Relaxed point defects in Cd4SeS3 (Pmn21)

Each is one defect in a periodic cell, named by the atoms that it adds and removes. Nearby atoms may have rearranged, and its site needn't be the most stable one. Unless it was free, the lattice is the bulk crystal's, which may come from another functional.

One Cd vacancy (Cd31S24Se8), relaxed in r2SCAN+rVV10:
63
Lattice="8.371 7.2504 -6.8124 16.742 0 -13.6248 -16.742 -14.5008 0" pbc="T T T"
S 10.447 -4.873 -19.64
Cd 19.028 2.632 -17.163
Cd 10.589 -4.658 -17.098
Cd 20.851 5.913 -17.075
Cd 12.441 -1.302 -16.991
Se 16.859 1.267 -16.406
Se 8.417 -6.051 -16.332
S 10.456 -2.431 -16.073
S 18.739 4.904 -16.138
Cd 12.487 1.717 -13.913
Cd 7.907 -6.266 -13.823
Cd 4.159 -5.984 -13.822
Cd 6.416 -2.325 -13.75
Cd 16.766 1.21 -13.748
Cd 14.669 4.875 -13.708
Cd 2.052 -9.724 -13.623
S 2.119 -4.82 -12.901
S 6.208 -4.758 -12.894
Se 12.11 -1.995 -12.861
S 8.516 -1.344 -12.906
S 14.649 2.412 -12.904
S -0.009 -8.532 -12.786
Se 4.214 -8.434 -12.836
S 11.049 -3.997 -12.822
S 10.4 2.455 -12.848
Cd 2.144 -4.84 -10.364
Cd 8.3 -1.302 -10.444
Cd -2.137 -12.045 -10.341
Cd 6.258 -4.793 -10.345
Cd 10.532 2.428 -10.293
Cd 0.078 -8.6 -10.23
Cd 4.176 -1.158 -10.224
Cd 12.543 6.093 -10.221
S -4.157 -13.373 -9.564
S -2.131 -9.674 -9.486
S 4.219 -6.06 -9.504
S 2.086 -2.44 -9.503
Se 8.377 1.173 -9.472
S 10.465 4.824 -9.468
Se 0.045 -6.078 -9.4
S 6.233 -2.429 -9.435
Cd 2.02 -2.411 -6.971
Cd -6.397 -9.673 -6.924
Cd -4.181 -5.975 -6.886
Cd -2.065 -2.51 -6.928
Cd 4.301 1.447 -6.882
Cd 6.235 4.691 -6.868
Cd -8.258 -13.425 -6.846
Cd -0.025 -6.222 -6.747
S -8.488 -8.456 -6.113
Se -4.214 -8.473 -6.056
Se 4.121 -1.084 -6.067
S -2.072 -4.855 -6.025
S -0.021 -1.244 -6.029
S 6.48 2.344 -5.997
Cd -8.384 -8.555 -3.572
Cd -10.452 -12.091 -3.472
Cd -2.135 -4.783 -3.482
Cd -0.022 -1.283 -3.464
S -10.47 -9.678 -2.654
S -12.538 -13.248 -2.62
S -4.178 -6.006 -2.604
S -2.115 -2.399 -2.605
